Relaxed structures from a DFT study of a free-standing (010) film of 6 cation layers cut from monoclinic (P21/c) Hf0.5Zr0.5O2; Hf and Zr in alternate planes, in-plane lattice relaxed, with areas as cut, bare

They can include metastable forms, forms that only their symmetry keeps from distorting, and reference structures, such as a clean host or a free molecule. Many lattices were held, and may come from another functional. Learned potentials proposed many of the starting structures, and made any amorphous part.

A film (6 Hf, 24 O and 6 Zr atoms), relaxed in r2SCAN+rVV10 with the lattice free:
36
Lattice="5.1104 -0.028 0 0.8139 5.0963 0 0 0 28.9" pbc="T T F"
O 2.576 0.016 6.987
O 5.507 2.539 6.991
Zr 1.496 1.298 8.019
Hf 4.448 3.822 8.074
O 0.019 0.028 8.836
O 2.956 2.567 8.891
O 5.501 2.649 9.643
O 3.431 5.067 9.609
Zr 4.035 1.234 10.467
Hf 1.871 3.88 10.471
O 0.625 0.598 11.358
O 3.179 2.718 11.623
O 3.165 0.224 12.136
O 0.839 3.318 12.183
Zr 1.7 1.539 12.927
Hf 4.33 3.718 13.363
O 5.04 1.742 13.952
O 2.721 2.735 14.376
O 2.315 0.164 14.533
O 5.468 4.273 14.92
Zr 3.921 1.177 15.537
Hf 2.109 4.083 15.967
O 0.471 0.783 16.667
O 3.518 2.747 16.81
O 2.776 0.132 17.273
O 0.985 3.187 17.508
Zr 1.47 1.365 18.389
Hf 4.429 3.799 18.459
O 5.1 0.114 19.239
O 2.991 2.576 19.309
O 2.562 0.019 20.007
O 5.51 2.612 20.053
Hf 1.896 3.879 20.816
Zr 4.031 1.31 20.881
O 0.024 0.051 21.899
O 2.94 2.612 21.913
